Relaxed surfaces of YSi2 (P6/mmm)

Miller indices refer to the conventional cell with roughly a = 4.1 Å, c = 4.0 Å. A slab's termination, or an adsorbate's site, needn't be the most stable one. Unless it was free, the lattice is the bulk crystal's, which may come from another functional.

A (0001) slab (8 Si and 4 Y atoms), relaxed in r2SCAN+rVV10 with the first 6 atoms held:
12
Lattice="4.0594 0 0 -2.0297 3.5156 0 0 0 29.2449" pbc="T T F"
Y 0 0 11.634
Si 2.03 1.172 13.626
Si 0 2.344 13.626
Y 0 0 15.619
Si 2.03 1.172 17.611
Si 0 2.344 17.611
Y 0 0 7.843
Si 2.03 1.172 9.662
Si 0 2.344 9.662
Y 0 0 19.519
Si 2.03 1.172 21.735
Si 0 2.344 21.735

A (21-30) slab (20 Si and 10 Y atoms), relaxed in r2SCAN+rVV10:
30
Lattice="3.9843 0 0 0 10.7403 0 0 0 28.1447" pbc="T T F"
Si 1.992 9.736 7.815
Y 0 7.617 8.399
Si 1.992 5.345 8.551
Si 1.992 3.011 8.923
Y 0 0.67 9.41
Si 1.992 9.098 10.004
Si 1.992 6.76 10.434
Y 0 4.525 10.824
Si 1.992 2.327 11.134
Si 1.992 0.045 11.61
Y 0 8.393 12.195
Si 1.992 6.104 12.669
Si 1.992 3.793 12.957
Y 0 1.537 13.348
Si 1.992 9.952 13.778
Si 1.992 7.692 14.367
Y 0 5.368 14.797
Si 1.992 3.111 15.187
Si 1.992 0.801 15.475
Y 0 9.252 15.95
Si 1.992 6.859 16.535
Si 1.992 4.577 17.011
Y 0 2.379 17.321
Si 1.992 0.144 17.711
Si 1.992 8.547 18.141
Y 0 6.234 18.735
Si 1.992 3.893 19.222
Si 1.992 1.559 19.594
Y 0 10.028 19.745
Si 1.992 7.909 20.33

A (31-40) slab (22 Si and 11 Y atoms), relaxed in r2SCAN+rVV10:
33
Lattice="3.9843 0 0 0 14.6365 0 0 0 26.3505" pbc="T T F"
Si 1.992 13.851 7.823
Y 0 11.784 8.565
Si 1.992 3.225 8.698
Si 1.992 9.517 8.916
Y 0 1.011 9.358
Si 1.992 7.228 9.509
Si 1.992 13.388 10.051
Y 0 4.953 10.172
Si 1.992 11.112 10.661
Si 1.992 2.738 10.906
Y 0 8.937 11.257
Si 1.992 0.486 11.629
Si 1.992 6.76 11.795
Y 0 12.887 12.304
Si 1.992 4.502 12.442
Si 1.992 10.702 12.931
Y 0 2.252 13.175
Si 1.992 8.438 13.419
Si 1.992 0.002 13.909
Y 0 6.253 14.046
Si 1.992 12.38 14.556
Si 1.992 4.017 14.721
Y 0 10.204 15.094
Si 1.992 1.766 15.445
Si 1.992 8.028 15.69
Y 0 14.187 16.179
Si 1.992 5.752 16.299
Si 1.992 11.912 16.841
Y 0 3.492 16.992
Si 1.992 9.623 17.435
Si 1.992 1.279 17.652
Y 0 7.356 17.785
Si 1.992 5.289 18.527

A (11-22) slab (40 Si and 20 Y atoms), relaxed in r2SCAN+rVV10:
60
Lattice="5.688 0 0 0 14.0623 0 0 0 29.5175" pbc="T T F"
Si 5.652 1.169 7.695
Si 5.652 12.893 7.695
Y 2.733 0 7.952
Si 4.296 4.722 8.921
Si 4.296 9.34 8.921
Si 4.098 2.385 8.962
Si 4.098 11.677 8.962
Y 1.311 3.411 9.254
Y 1.311 10.652 9.254
Si 2.737 5.855 10.251
Si 2.737 8.207 10.251
Y 5.58 7.031 10.542
Y 5.642 0 10.614
Si 2.822 1.185 10.614
Si 2.822 12.877 10.614
Y 4.198 3.55 11.944
Si 1.434 4.75 11.887
Si 1.434 9.313 11.887
Y 4.198 10.512 11.944
Si 1.329 2.402 11.974
Si 1.329 11.66 11.974
Si 5.627 5.866 13.3
Si 5.627 8.196 13.3
Y 2.752 0 13.383
Si 5.604 1.175 13.378
Y 2.766 7.031 13.354
Si 5.604 12.887 13.378
Si 4.186 2.395 14.759
Y 1.342 3.57 14.759
Si 4.186 4.727 14.759
Si 4.186 9.335 14.759
Y 1.342 10.493 14.759
Si 4.186 11.667 14.759
Y 5.621 0 16.135
Si 2.768 1.175 16.139
Si 2.768 12.887 16.139
Si 2.746 5.866 16.217
Y 5.607 7.031 16.164
Si 2.746 8.196 16.217
Si 1.356 2.402 17.544
Si 1.356 11.66 17.544
Y 4.175 3.55 17.573
Si 1.251 4.75 17.63
Si 1.251 9.313 17.63
Y 4.175 10.512 17.573
Y 2.731 0 18.903
Si 5.551 1.185 18.903
Si 5.551 12.877 18.903
Y 2.792 7.031 18.975
Si 5.635 5.855 19.266
Si 5.635 8.207 19.266
Y 1.374 3.411 20.264
Y 1.374 10.652 20.264
Si 4.275 2.385 20.556
Si 4.076 4.722 20.597
Si 4.076 9.34 20.597
Si 4.275 11.677 20.556
Y 5.639 0 21.565
Si 2.72 1.169 21.823
Si 2.72 12.893 21.823

A (30-32) slab (22 Si and 11 Y atoms), relaxed in r2SCAN+rVV10:
33
Lattice="4.0594 0 0 0 13.8674 0 0 0 25.4006" pbc="T T F"
Si 0 0.251 7.73
Si 0 9.755 7.687
Y 2.03 11.923 7.916
Si 2.03 8.896 8.513
Si 2.03 4.526 8.569
Y 0 6.751 8.861
Si 0 3.754 9.493
Y 2.03 1.498 9.623
Si 0 13.106 9.769
Si 2.03 8.019 10.735
Y 0 10.207 10.799
Si 2.03 12.465 10.76
Si 0 2.82 11.659
Y 2.03 5.092 11.7
Si 0 7.32 11.662
Si 2.03 2.131 12.543
Y 0 13.737 12.7
Si 2.03 11.475 12.857
Si 0 6.286 13.738
Y 2.03 8.514 13.7
Si 0 10.786 13.741
Si 2.03 1.141 14.64
Y 0 3.399 14.601
Si 2.03 5.586 14.666
Si 0 0.5 15.632
Y 2.03 12.108 15.778
Si 0 9.852 15.907
Y 0 6.855 16.54
Si 2.03 9.08 16.832
Si 2.03 4.71 16.887
Y 2.03 1.682 17.484
Si 0 3.85 17.713
Si 0 13.355 17.67

A (30-32) slab (44 Si and 22 Y atoms), relaxed in r2SCAN+rVV10:
66
Lattice="4.0594 0 0 0 27.7349 0 0 0 26.4107" pbc="T T F"
Si 0 23.623 7.744
Si 0 0.242 7.814
Y 2.03 25.785 7.984
Si 2.03 18.448 8.616
Si 2.03 22.755 8.571
Si 2.03 4.501 8.652
Si 2.03 8.915 8.663
Y 0 6.708 8.874
Y 0 20.623 8.92
Si 0 17.561 9.432
Si 0 13.208 9.513
Si 0 3.732 9.56
Y 2.03 1.471 9.699
Y 2.03 15.431 9.802
Si 0 26.952 9.845
Si 2.03 12.428 10.434
Y 0 10.168 10.548
Si 2.03 7.9 10.7
Si 2.03 21.883 10.798
Si 2.03 26.315 10.833
Y 0 24.056 10.866
Si 0 2.771 11.711
Si 0 7.289 11.71
Si 0 16.724 11.683
Y 2.03 18.934 11.747
Si 0 21.155 11.724
Y 2.03 5.029 11.772
Si 2.03 2.112 12.616
Si 2.03 11.483 12.593
Y 0 13.766 12.645
Si 2.03 15.999 12.605
Y 0 27.582 12.771
Si 2.03 25.318 12.931
Si 0 10.806 13.48
Y 2.03 8.542 13.639
Si 0 6.277 13.795
Si 0 20.125 13.806
Y 2.03 22.359 13.766
Si 0 24.641 13.818
Y 0 3.36 14.638
Si 2.03 1.101 14.701
Si 2.03 5.618 14.7
Si 2.03 14.969 14.686
Y 0 17.19 14.664
Si 2.03 19.4 14.728
Y 2.03 12.068 15.545
Si 0 9.809 15.577
Si 0 14.241 15.613
Si 0 0.489 15.711
Y 2.03 25.956 15.863
Si 0 23.696 15.977
Si 2.03 9.172 16.566
Y 0 20.693 16.609
Y 0 6.918 16.712
Si 2.03 4.657 16.851
Si 2.03 22.916 16.897
Si 2.03 18.563 16.978
Y 2.03 1.681 17.537
Y 2.03 15.501 17.491
Si 0 27.209 17.747
Si 0 3.888 17.759
Si 0 13.369 17.84
Si 0 17.676 17.795
Y 0 10.339 18.426
Si 2.03 8.147 18.597
Si 2.03 12.501 18.666
